Relaxed structures from a DFT study of interstitial O at the metastable form of the coincidence interface of C54 TiSi2(001) with N-terminated TiN(111)

They can include metastable forms and reference structures, such as a clean host or a free molecule. Learned potentials proposed many of the starting structures, and made any amorphous part.

A periodic cell (N76OSi80Ti97), relaxed in r2SCAN with the first 59 atoms held:
254
Lattice="11.873 4.1324 0 2.3153 12.3972 0 0.2345 0.0124 21.0248" pbc="T T T"
Ti 6.356 7.856 17.347
Ti 3.435 8.077 17.347
Ti 5.11 10.427 17.323
Ti 6.681 12.847 17.29
Ti 1.513 0.639 17.364
Ti 5.979 2.877 17.383
Ti 3.102 3.053 17.412
Ti 10.534 5.026 17.408
Ti 7.616 5.262 17.356
Ti 4.733 5.464 17.391
Ti 12.098 7.407 17.391
Ti 9.21 7.651 17.359
Ti 10.799 10.035 17.421
Ti 7.928 10.238 17.39
Ti 2.23 10.663 17.45
Ti 9.538 12.677 17.424
Ti 11.206 15.053 17.409
Ti 1.791 5.681 17.458
Ti 12.423 12.433 17.457
N 4.486 2.087 18.432
N 7.726 6.929 18.438
N 1.609 2.26 18.488
N 6.113 4.529 18.548
N 10.602 6.675 18.456
N 1.984 7.333 18.47
N 6.452 9.472 18.51
N 5.291 12.108 18.544
N 3.703 9.65 18.623
N 10.833 11.763 18.592
N 7.948 11.984 18.611
N 9.711 14.342 18.601
N 14.264 16.41 18.648
N 9.004 4.4 18.669
N 12.093 9.033 18.698
N 9.258 9.31 18.657
N 12.606 14.183 18.709
N 4.814 7.095 19.03
N 3.217 4.712 19.062
Si 6.618 12.36 19.894
Si 4.128 8.533 19.989
Ti 9.077 11.016 20.009
Ti 4.155 11.219 19.973
Si 8.97 5.514 20.142
Si 1.839 1.852 20.22
Ti 4.311 2.91 20.194
Si 4.253 5.746 20.193
Ti 6.744 7.011 20.166
Ti 11.431 7.12 20.215
Si 9.136 8.355 20.225
Si 6.536 9.832 20.239
Si 9.004 14.188 20.235
Ti 11.276 15.274 20.156
Si 6.627 4.293 20.251
Si 11.645 4.557 20.297
Si 11.561 9.672 20.328
Si 11.361 12.067 20.288
Si 13.204 13.62 20.29
Si 1.997 4.238 20.426
Ti 1.834 7.019 20.368
Ti 2.791 9.061 1.205
Ti 7.584 9.059 1.246
Si 7.552 11.794 1.209
Ti 5.243 13.243 1.181
Ti 9.936 13.188 1.244
Ti 9.983 4.944 1.294
Ti 5.228 4.988 1.291
Si 5.194 7.705 1.296
Si 5.205 10.57 1.269
Si 2.765 11.772 1.289
Si 12.339 14.669 1.347
Si 5.268 2.243 1.378
Si 0.547 2.265 1.427
Si 7.559 3.537 1.361
Si 2.89 3.588 1.403
Si 2.913 6.333 1.374
Si 7.68 6.357 1.364
Si 9.946 7.645 1.408
Si 9.974 10.425 1.351
Ti 12.394 9.08 1.464
Si 12.278 11.752 1.513
Si 2.862 2.182 3.432
Si 5.209 3.574 3.446
Si 5.275 6.38 3.445
Si 2.792 7.721 3.448
Si 7.609 7.681 3.449
Ti 5.205 9.107 3.381
Si 2.866 10.473 3.439
Si 7.628 10.481 3.384
Si 5.143 11.845 3.37
Ti 7.577 13.189 3.414
Si 9.994 14.587 3.448
Ti 0.475 0.796 3.464
Si 9.952 3.562 3.505
Ti 7.615 4.941 3.492
Ti 2.846 4.973 3.5
Si 10.026 6.329 3.509
Si 12.31 7.663 3.549
Ti 9.987 9.073 3.514
Si 9.915 11.808 3.459
Ti 12.32 13.238 3.499
Si 12.374 10.478 3.577
Si 4.069 1.57 5.493
Si 6.432 8.385 5.483
Si 3.986 9.731 5.536
Ti 6.381 11.187 5.492
Si 4.061 12.559 5.546
Ti 1.705 2.9 5.628
Ti 6.442 2.915 5.555
Si 4.103 4.302 5.575
Si 8.85 4.252 5.626
Si 6.369 5.596 5.612
Ti 4.02 7.04 5.585
Si 1.686 8.414 5.642
Si 8.722 9.803 5.572
Si 8.776 12.597 5.633
Ti 13.532 15.268 5.643
Si 1.632 5.598 5.664
Si 11.188 5.609 5.679
Ti 8.796 7.007 5.663
Si 11.166 8.425 5.702
Ti 11.106 11.162 5.655
Si 11.085 13.858 5.654
Si 6.277 9.674 7.482
Si 3.921 5.592 7.643
Ti 4.082 11.112 7.646
Si 6.375 12.678 7.643
Si 1.786 1.468 7.659
Ti 4.054 2.919 7.691
Ti 6.347 7.023 7.674
Si 8.459 8.506 7.688
Si 8.733 13.993 7.742
Si 11.346 4.248 7.825
Si 6.465 4.268 7.84
Si 8.82 5.499 7.821
Ti 1.662 6.977 7.768
Ti 11.157 7.029 7.822
Si 4.09 8.365 7.825
Si 11.341 9.766 7.802
Ti 8.67 11.134 7.794
Si 11.076 12.54 7.83
Si 13.358 13.852 7.825
Ti 11.111 15.265 7.8
Si 1.644 4.22 7.924
O 7 11.862 9.048
Si 7.999 6.903 9.533
Si 9.665 9.325 9.47
Si 3.147 9.699 9.525
Si 5.712 10.983 9.732
Si 5.636 8.085 9.805
Ti 4.974 5.44 9.897
Ti 3.695 12.833 9.885
Ti 10.381 5.047 10.031
Ti 12.46 12.525 10.024
Ti 6.023 2.83 10.057
Si 3.195 3.091 10.069
Si 1.77 5.767 10.1
Si 9.478 11.875 10.051
Si 12.089 7.42 10.156
Si 11.191 15.069 10.287
N 6.214 9.531 10.709
N 1.663 2.417 10.924
N 3.166 4.748 10.911
N 4.431 2.214 11.147
N 4.904 7.126 11.107
N 12.354 9.001 11.06
N 10.892 11.746 11.127
N 5.18 12.06 11.087
N 11.823 4.12 11.168
N 8.995 4.221 11.237
N 6.118 4.486 11.178
N 10.75 6.717 11.193
N 7.791 6.924 11.232
N 1.889 7.244 11.171
N 9.412 9.283 11.199
N 3.475 9.689 11.232
N 12.448 14.136 11.228
N 9.759 14.356 11.189
N 8.213 11.924 11.278
Ti 3.057 1.357 12.349
Ti 7.891 8.592 12.336
Ti 6.614 11.21 12.33
Ti 7.48 3.65 12.445
Ti 9.161 5.972 12.385
Ti 6.263 6.152 12.379
Ti 3.326 6.447 12.358
Ti 10.728 8.343 12.412
Ti 4.918 8.796 12.366
Ti 2.021 8.981 12.387
Ti 12.26 10.749 12.428
Ti 3.646 11.39 12.352
Ti 8.174 13.589 12.361
Ti 12.759 15.744 12.445
Ti 4.613 3.831 12.476
Ti 1.762 4.026 12.506
Ti 12.024 5.724 12.476
Ti 9.492 10.944 12.486
Ti 10.995 13.376 12.505
N 1.527 0.658 13.626
N 5.994 2.862 13.649
N 3.115 3.049 13.645
N 4.725 5.488 13.632
N 1.846 5.681 13.647
N 9.225 7.647 13.623
N 6.344 7.861 13.586
N 3.44 8.059 13.623
N 7.942 10.231 13.614
N 5.074 10.444 13.58
N 6.695 12.847 13.609
N 10.523 5.031 13.659
N 7.642 5.265 13.665
N 12.132 7.427 13.657
N 10.843 10.008 13.698
N 2.2 10.643 13.665
N 12.424 12.398 13.669
N 9.558 12.643 13.698
N 11.2 15.039 13.703
Ti 7.712 6.916 14.849
Ti 8.066 11.904 14.838
Ti 5.174 12.098 14.824
Ti 4.484 2.155 14.865
Ti 1.628 2.349 14.892
Ti 9.02 4.303 14.899
Ti 6.112 4.528 14.927
Ti 3.243 4.742 14.912
Ti 10.633 6.703 14.897
Ti 4.849 7.106 14.853
Ti 1.96 7.302 14.924
Ti 12.226 9.084 14.916
Ti 9.335 9.313 14.882
Ti 6.455 9.508 14.865
Ti 3.579 9.718 14.869
Ti 12.582 14.061 14.935
Ti 9.689 14.319 14.926
Ti 14.196 16.46 14.924
Ti 10.963 11.687 14.973
N 2.995 1.402 16.101
N 7.509 3.582 16.145
N 12.008 5.739 16.135
N 9.126 5.974 16.134
N 6.212 6.184 16.134
N 10.722 8.383 16.147
N 7.825 8.577 16.104
N 4.961 8.767 16.088
N 6.575 11.171 16.069
N 3.708 11.37 16.138
N 8.184 13.594 16.109
N 4.601 3.807 16.151
N 1.739 4.017 16.161
N 3.338 6.389 16.169
N 2.074 8.992 16.165
N 12.331 10.748 16.2
N 9.426 10.985 16.172
N 11.059 13.376 16.18
N 12.711 15.739 16.172

A periodic cell (N76OSi80Ti97), relaxed in r2SCAN with the first 59 atoms held:
254
Lattice="11.873 4.1324 0 2.3153 12.3972 0 0.2345 0.0124 21.0248" pbc="T T T"
Ti 6.356 7.856 17.347
Ti 3.435 8.077 17.347
Ti 5.11 10.427 17.323
Ti 6.681 12.847 17.29
Ti 1.513 0.639 17.364
Ti 5.979 2.877 17.383
Ti 3.102 3.053 17.412
Ti 10.534 5.026 17.408
Ti 7.616 5.262 17.356
Ti 4.733 5.464 17.391
Ti 12.098 7.407 17.391
Ti 9.21 7.651 17.359
Ti 10.799 10.035 17.421
Ti 7.928 10.238 17.39
Ti 2.23 10.663 17.45
Ti 9.538 12.677 17.424
Ti 11.206 15.053 17.409
Ti 1.791 5.681 17.458
Ti 12.423 12.433 17.457
N 4.486 2.087 18.432
N 7.726 6.929 18.438
N 1.609 2.26 18.488
N 6.113 4.529 18.548
N 10.602 6.675 18.456
N 1.984 7.333 18.47
N 6.452 9.472 18.51
N 5.291 12.108 18.544
N 3.703 9.65 18.623
N 10.833 11.763 18.592
N 7.948 11.984 18.611
N 9.711 14.342 18.601
N 14.264 16.41 18.648
N 9.004 4.4 18.669
N 12.093 9.033 18.698
N 9.258 9.31 18.657
N 12.606 14.183 18.709
N 4.814 7.095 19.03
N 3.217 4.712 19.062
Si 6.618 12.36 19.894
Si 4.128 8.533 19.989
Ti 9.077 11.016 20.009
Ti 4.155 11.219 19.973
Si 8.97 5.514 20.142
Si 1.839 1.852 20.22
Ti 4.311 2.91 20.194
Si 4.253 5.746 20.193
Ti 6.744 7.011 20.166
Ti 11.431 7.12 20.215
Si 9.136 8.355 20.225
Si 6.536 9.832 20.239
Si 9.004 14.188 20.235
Ti 11.276 15.274 20.156
Si 6.627 4.293 20.251
Si 11.645 4.557 20.297
Si 11.561 9.672 20.328
Si 11.361 12.067 20.288
Si 13.204 13.62 20.29
Si 1.997 4.238 20.426
Ti 1.834 7.019 20.368
Ti 2.787 9.059 1.204
Ti 7.579 9.063 1.242
Si 7.548 11.803 1.212
Ti 5.239 13.245 1.187
Ti 9.932 13.189 1.244
Ti 9.978 4.943 1.286
Ti 5.224 4.985 1.294
Si 5.188 7.708 1.293
Si 5.204 10.572 1.27
Si 2.764 11.773 1.287
Si 12.334 14.66 1.341
Si 5.266 2.242 1.383
Si 0.547 2.263 1.425
Si 7.555 3.533 1.36
Si 2.884 3.581 1.407
Si 2.91 6.328 1.377
Si 7.674 6.363 1.362
Si 9.944 7.646 1.403
Si 9.969 10.426 1.351
Ti 12.391 9.079 1.462
Si 12.273 11.75 1.51
Si 5.255 6.386 3.44
Si 7.574 7.695 3.443
Ti 5.195 9.112 3.384
Si 2.856 10.469 3.432
Si 7.603 10.493 3.38
Si 5.132 11.847 3.374
Ti 7.558 13.196 3.424
Ti 0.463 0.799 3.465
Si 2.876 2.179 3.456
Si 9.96 3.549 3.467
Si 5.198 3.566 3.461
Ti 7.604 4.945 3.479
Ti 2.838 4.965 3.506
Si 10.019 6.324 3.494
Si 2.786 7.716 3.451
Si 12.299 7.659 3.544
Ti 9.972 9.07 3.507
Si 9.902 11.812 3.452
Ti 12.309 13.234 3.496
Si 9.977 14.591 3.457
Si 12.372 10.474 3.571
Si 6.427 8.443 5.515
Si 3.974 9.742 5.535
Si 8.709 9.836 5.545
Ti 6.365 11.2 5.513
Si 4.043 12.566 5.54
Si 4.047 1.513 5.574
Ti 1.682 2.906 5.627
Ti 6.426 2.909 5.588
Si 8.884 4.209 5.564
Si 4.082 4.285 5.593
Si 6.336 5.605 5.59
Ti 4.016 7.043 5.592
Ti 8.765 7.03 5.6
Si 1.681 8.411 5.638
Ti 11.106 11.156 5.637
Si 8.778 12.603 5.623
Ti 13.521 15.258 5.628
Si 1.61 5.59 5.667
Si 11.153 5.611 5.701
Si 11.156 8.419 5.695
Si 11.068 13.844 5.653
Si 1.72 1.486 7.635
Si 8.468 5.453 7.617
Si 8.463 8.545 7.63
Si 6.353 9.789 7.582
Ti 4.058 11.139 7.635
Ti 4.016 2.915 7.722
Si 3.905 5.595 7.658
Ti 6.323 7.046 7.674
Si 11.328 4.208 7.808
Ti 1.65 6.974 7.764
Si 4.069 8.415 7.788
Si 11.323 9.777 7.79
Ti 8.68 11.145 7.76
Si 11.092 12.526 7.805
Si 6.404 12.584 7.772
Si 13.381 13.839 7.845
Si 8.688 13.922 7.805
Ti 11.096 15.253 7.778
Si 1.602 4.216 7.931
Si 6.384 4.251 7.877
Ti 11.039 7.038 7.861
O 9.293 6.146 9.026
Si 9.651 9.347 9.45
Si 7.893 7.051 9.533
Si 3.208 9.769 9.535
Si 5.853 11.006 9.683
Si 5.525 8.138 9.802
Ti 4.965 5.45 9.912
Ti 3.78 12.825 9.87
Si 9.426 11.886 10.011
Ti 12.441 12.513 10.023
Ti 6.02 2.823 10.067
Si 3.189 3.094 10.087
Ti 10.497 4.966 10.101
Si 1.766 5.77 10.099
Si 12.092 7.425 10.166
Si 11.194 15.064 10.284
N 6.213 9.516 10.764
N 1.671 2.422 10.929
N 3.162 4.753 10.919
N 4.882 7.129 11.113
N 12.353 9.003 11.067
N 10.859 11.761 11.092
N 5.233 12.063 11.078
N 4.433 2.222 11.16
N 9.026 4.21 11.235
N 6.121 4.492 11.18
N 10.783 6.691 11.208
N 7.807 6.913 11.219
N 1.881 7.25 11.166
N 9.41 9.281 11.189
N 3.476 9.689 11.244
N 8.168 11.928 11.232
N 12.454 14.129 11.226
N 9.761 14.361 11.193
N 14.21 16.492 11.195
Ti 7.88 8.602 12.325
Ti 6.611 11.201 12.316
Ti 3.067 1.354 12.356
Ti 7.487 3.655 12.442
Ti 9.172 5.971 12.377
Ti 6.26 6.159 12.376
Ti 3.317 6.448 12.365
Ti 10.724 8.354 12.413
Ti 4.923 8.794 12.384
Ti 2.021 8.977 12.383
Ti 12.246 10.749 12.421
Ti 3.674 11.389 12.361
Ti 8.176 13.589 12.367
Ti 4.619 3.833 12.484
Ti 1.764 4.03 12.511
Ti 12.043 5.724 12.498
Ti 9.483 10.951 12.455
Ti 10.994 13.371 12.496
Ti 12.767 15.726 12.468
N 1.539 0.654 13.639
N 5.998 2.865 13.648
N 3.118 3.052 13.648
N 4.725 5.49 13.634
N 1.84 5.684 13.649
N 9.226 7.645 13.617
N 6.348 7.859 13.586
N 3.438 8.058 13.628
N 7.943 10.231 13.609
N 5.083 10.44 13.593
N 6.699 12.845 13.611
N 10.531 5.027 13.663
N 7.647 5.267 13.659
N 12.132 7.429 13.659
N 10.833 10.011 13.689
N 2.214 10.639 13.67
N 12.423 12.397 13.668
N 9.554 12.641 13.689
N 11.204 15.037 13.7
Ti 7.716 6.916 14.844
Ti 8.068 11.9 14.837
Ti 5.183 12.098 14.828
Ti 4.487 2.159 14.87
Ti 1.632 2.35 14.897
Ti 9.024 4.304 14.9
Ti 6.115 4.531 14.925
Ti 3.245 4.745 14.914
Ti 10.636 6.7 14.898
Ti 4.85 7.105 14.856
Ti 1.957 7.302 14.925
Ti 12.223 9.083 14.912
Ti 9.334 9.312 14.873
Ti 6.457 9.505 14.865
Ti 3.578 9.715 14.875
Ti 12.582 14.059 14.935
Ti 9.693 14.32 14.92
Ti 14.203 16.458 14.93
Ti 10.956 11.685 14.962
N 2.998 1.402 16.103
N 7.511 3.582 16.144
N 12.009 5.739 16.137
N 9.127 5.974 16.134
N 6.214 6.184 16.134
N 10.722 8.383 16.145
N 7.827 8.577 16.103
N 4.963 8.766 16.091
N 6.579 11.168 16.071
N 3.712 11.37 16.141
N 8.186 13.593 16.107
N 4.603 3.81 16.152
N 1.738 4.019 16.16
N 3.338 6.39 16.17
N 2.073 8.992 16.166
N 12.327 10.749 16.197
N 9.426 10.983 16.171
N 11.059 13.374 16.177
N 12.713 15.738 16.172

A periodic cell (N76OSi80Ti97), relaxed in r2SCAN with the first 59 atoms held:
254
Lattice="11.873 4.1324 0 2.3153 12.3972 0 0.2345 0.0124 21.0248" pbc="T T T"
Ti 6.356 7.856 17.347
Ti 3.435 8.077 17.347
Ti 5.11 10.427 17.323
Ti 6.681 12.847 17.29
Ti 1.513 0.639 17.364
Ti 5.979 2.877 17.383
Ti 3.102 3.053 17.412
Ti 10.534 5.026 17.408
Ti 7.616 5.262 17.356
Ti 4.733 5.464 17.391
Ti 12.098 7.407 17.391
Ti 9.21 7.651 17.359
Ti 10.799 10.035 17.421
Ti 7.928 10.238 17.39
Ti 2.23 10.663 17.45
Ti 9.538 12.677 17.424
Ti 11.206 15.053 17.409
Ti 1.791 5.681 17.458
Ti 12.423 12.433 17.457
N 4.486 2.087 18.432
N 7.726 6.929 18.438
N 1.609 2.26 18.488
N 6.113 4.529 18.548
N 10.602 6.675 18.456
N 1.984 7.333 18.47
N 6.452 9.472 18.51
N 5.291 12.108 18.544
N 3.703 9.65 18.623
N 10.833 11.763 18.592
N 7.948 11.984 18.611
N 9.711 14.342 18.601
N 14.264 16.41 18.648
N 9.004 4.4 18.669
N 12.093 9.033 18.698
N 9.258 9.31 18.657
N 12.606 14.183 18.709
N 4.814 7.095 19.03
N 3.217 4.712 19.062
Si 6.618 12.36 19.894
Si 4.128 8.533 19.989
Ti 9.077 11.016 20.009
Ti 4.155 11.219 19.973
Si 8.97 5.514 20.142
Si 1.839 1.852 20.22
Ti 4.311 2.91 20.194
Si 4.253 5.746 20.193
Ti 6.744 7.011 20.166
Ti 11.431 7.12 20.215
Si 9.136 8.355 20.225
Si 6.536 9.832 20.239
Si 9.004 14.188 20.235
Ti 11.276 15.274 20.156
Si 6.627 4.293 20.251
Si 11.645 4.557 20.297
Si 11.561 9.672 20.328
Si 11.361 12.067 20.288
Si 13.204 13.62 20.29
Si 1.997 4.238 20.426
Ti 1.834 7.019 20.368
Ti 2.794 9.066 1.206
Ti 7.587 9.066 1.249
Si 7.557 11.8 1.218
Ti 5.247 13.247 1.183
Ti 9.941 13.197 1.247
Ti 9.985 4.949 1.296
Ti 5.231 4.993 1.296
Si 5.198 7.709 1.302
Si 9.974 10.434 1.35
Si 5.212 10.574 1.274
Si 2.771 11.78 1.287
Si 12.344 14.676 1.348
Si 5.271 2.239 1.379
Si 0.552 2.27 1.424
Si 7.563 3.544 1.365
Si 2.89 3.586 1.407
Si 2.921 6.339 1.374
Si 7.683 6.367 1.372
Si 9.95 7.651 1.407
Ti 12.4 9.088 1.462
Si 12.282 11.76 1.514
Si 2.898 2.175 3.446
Ti 5.217 9.118 3.393
Si 2.863 10.487 3.432
Si 7.638 10.49 3.393
Si 5.154 11.85 3.375
Ti 7.582 13.196 3.425
Ti 0.483 0.806 3.461
Si 5.24 3.571 3.45
Si 9.954 3.571 3.509
Ti 2.85 4.977 3.502
Ti 7.621 4.951 3.5
Si 10.027 6.338 3.508
Si 5.279 6.383 3.453
Si 2.8 7.728 3.451
Si 7.601 7.693 3.463
Si 12.312 7.67 3.541
Ti 9.994 9.081 3.508
Si 9.924 11.817 3.459
Ti 12.326 13.248 3.499
Si 9.999 14.601 3.459
Si 12.389 10.487 3.575
Si 4.101 4.231 5.525
Si 6.453 8.445 5.524
Si 4 9.79 5.52
Ti 6.4 11.207 5.518
Si 4.074 12.591 5.535
Si 4.074 1.506 5.582
Ti 1.714 2.911 5.606
Ti 6.446 2.904 5.593
Si 8.857 4.258 5.633
Si 6.373 5.604 5.625
Ti 4.046 7.07 5.588
Si 1.706 8.449 5.635
Si 8.749 9.804 5.577
Si 8.808 12.604 5.629
Si 1.645 5.601 5.679
Si 11.196 5.626 5.675
Ti 8.799 7.012 5.658
Si 11.183 8.442 5.689
Ti 11.139 11.164 5.65
Si 11.094 13.868 5.663
Ti 13.539 15.287 5.651
Si 1.775 1.515 7.644
Si 4.043 5.575 7.567
Si 6.408 9.803 7.589
Ti 4.101 11.176 7.623
Ti 4.045 2.957 7.714
Ti 6.353 7.053 7.68
Si 4.189 8.536 7.726
Si 8.525 8.474 7.694
Si 11.351 4.273 7.82
Si 8.837 5.51 7.826
Ti 1.739 7.029 7.751
Ti 11.139 7.064 7.824
Si 11.4 9.807 7.815
Ti 8.727 11.128 7.766
Si 11.109 12.548 7.802
Si 6.451 12.58 7.776
Si 8.71 13.925 7.817
Ti 11.128 15.271 7.808
Si 1.585 4.159 7.917
Si 6.495 4.279 7.871
Si 13.402 13.873 7.867
O 3.205 6.304 9.03
Si 7.952 6.881 9.539
Si 9.725 9.325 9.458
Si 3.263 9.804 9.515
Si 5.851 11.014 9.69
Si 5.604 8.115 9.824
Ti 4.945 5.443 9.871
Ti 3.738 12.831 9.867
Ti 10.398 5.045 10.031
Si 9.422 11.885 10.017
Ti 12.42 12.503 10.027
Ti 6.035 2.843 10.065
Si 3.214 3.063 10.101
Si 1.857 5.73 10.099
Si 12.084 7.426 10.162
Si 11.192 15.072 10.288
N 6.229 9.521 10.774
N 1.662 2.409 10.924
N 3.16 4.692 11.005
N 4.903 7.135 11.129
N 1.871 7.229 11.119
N 12.365 8.993 11.07
N 10.857 11.758 11.095
N 5.215 12.066 11.069
N 4.443 2.207 11.162
N 11.84 4.119 11.151
N 9.001 4.221 11.236
N 6.106 4.491 11.198
N 10.75 6.713 11.193
N 7.791 6.913 11.236
N 9.416 9.281 11.181
N 3.473 9.685 11.229
N 8.164 11.923 11.236
N 12.448 14.125 11.218
N 9.758 14.362 11.196
Ti 7.881 8.602 12.315
Ti 6.604 11.196 12.314
Ti 3.654 11.389 12.343
Ti 3.056 1.344 12.356
Ti 9.163 5.969 12.385
Ti 6.254 6.153 12.368
Ti 3.318 6.446 12.362
Ti 10.723 8.342 12.413
Ti 4.919 8.797 12.383
Ti 2.019 8.971 12.368
Ti 12.254 10.734 12.414
Ti 8.171 13.584 12.364
Ti 12.765 15.737 12.436
Ti 7.487 3.65 12.451
Ti 4.608 3.825 12.491
Ti 1.749 4.014 12.52
Ti 12.029 5.717 12.471
Ti 9.484 10.948 12.456
Ti 10.99 13.373 12.501
N 1.525 0.653 13.629
N 5.993 2.861 13.649
N 4.721 5.488 13.634
N 1.839 5.679 13.646
N 9.222 7.646 13.619
N 6.345 7.859 13.587
N 3.434 8.057 13.622
N 7.939 10.229 13.606
N 5.072 10.445 13.584
N 6.694 12.843 13.611
N 3.112 3.045 13.651
N 10.524 5.024 13.656
N 7.64 5.266 13.665
N 12.12 7.42 13.663
N 10.831 10.008 13.688
N 2.204 10.639 13.657
N 12.422 12.393 13.658
N 9.553 12.638 13.688
N 11.204 15.036 13.698
Ti 7.712 6.916 14.847
Ti 8.065 11.9 14.834
Ti 5.175 12.097 14.822
Ti 4.484 2.155 14.876
Ti 1.627 2.346 14.895
Ti 9.021 4.299 14.899
Ti 6.112 4.529 14.927
Ti 3.239 4.744 14.913
Ti 10.632 6.699 14.897
Ti 4.845 7.105 14.855
Ti 1.955 7.303 14.924
Ti 12.22 9.085 14.913
Ti 9.332 9.312 14.873
Ti 6.451 9.508 14.866
Ti 3.575 9.715 14.87
Ti 12.58 14.059 14.926
Ti 9.686 14.317 14.921
Ti 14.197 16.458 14.922
Ti 10.958 11.684 14.961
N 2.994 1.4 16.103
N 7.509 3.58 16.145
N 12.007 5.736 16.136
N 9.125 5.973 16.134
N 6.211 6.184 16.133
N 10.719 8.383 16.145
N 7.825 8.577 16.102
N 4.96 8.767 16.089
N 6.576 11.17 16.069
N 3.708 11.37 16.137
N 8.184 13.59 16.109
N 4.6 3.809 16.153
N 1.735 4.016 16.16
N 3.336 6.389 16.169
N 2.071 8.992 16.163
N 12.328 10.749 16.196
N 9.425 10.984 16.169
N 11.06 13.374 16.176
N 12.712 15.736 16.17
